Relaxed point defects in KSbC2 (Immm)

Each is one defect in a periodic cell, named by the atoms that it adds and removes. Nearby atoms may have rearranged, and its site needn't be the most stable one. Unless it was free, the lattice is the bulk crystal's, which may come from another functional.

O in place of one C atom (C31K16OSb16), relaxed in r2SCAN:
64
Lattice="-8.5879 5.0023 0 8.5879 5.0023 0 2.147 -2.5011 -16.4974" pbc="T T T"
C 1.527 -1.293 -16.474
C -1.418 1.243 -16.486
C 1.466 1.221 -16.488
C 2.904 1.25 -16.471
C 7.215 1.249 -16.488
C -2.89 1.269 -16.462
C -0.693 2.48 -16.474
C 0.74 2.467 -16.496
C 3.613 2.487 -16.487
C 5.053 2.508 -16.487
C -1.383 3.75 -16.458
C 7.202 3.745 -16.483
C -0.674 4.986 -16.483
C 3.637 0.026 -16.365
C 5.779 1.261 -16.443
C -2.811 3.774 -16.359
C 2.95 -1.185 -16.279
C 5.074 0.034 -16.345
C -3.515 2.564 -16.272
O -4.862 2.706 -15.838
K 2.137 7.396 -13.681
K 2.13 2.467 -13.616
K 6.429 2.457 -13.625
K -2.164 2.45 -13.543
Sb 0.002 -0.061 -12.392
Sb 4.261 -0.045 -12.377
Sb 4.277 4.947 -12.383
Sb -0.025 4.961 -12.385
Sb 2.124 -0.027 -10.519
Sb -2.171 4.974 -10.535
Sb 2.125 4.959 -10.538
Sb 6.434 4.961 -10.546
K -4.316 2.464 -9.697
K -0.029 2.472 -9.671
K 4.276 2.473 -9.673
K -0.013 7.468 -9.676
K 2.093 0.054 -6.813
K 2.099 5.049 -6.848
K 6.415 5.049 -6.824
K -2.204 5.055 -6.839
Sb -4.334 2.538 -6.031
Sb -0.05 2.57 -5.954
Sb 4.248 2.561 -5.986
Sb -0.055 7.542 -5.964
Sb 2.128 7.572 -4.158
Sb -2.228 2.604 -4.139
Sb 2.117 2.599 -4.125
Sb -2.215 7.548 -4.118
K -0.035 0.098 -2.943
K -0.033 5.098 -2.895
K 4.278 5.081 -2.856
K -4.445 5.053 -2.79
C 0.692 8.606 -0.674
C 1.418 7.457 -0.263
C -0.667 8.673 -0.26
C 7.231 4.961 -0.093
C 2.863 7.5 -0.086
C -2.823 2.492 -0.01
C -1.378 2.474 0
C 5.792 4.994 -0.014
C -0.699 6.207 -0.034
C 0.737 6.218 -0.05
C 3.608 6.266 -0.008
C -1.4 7.462 -0.047
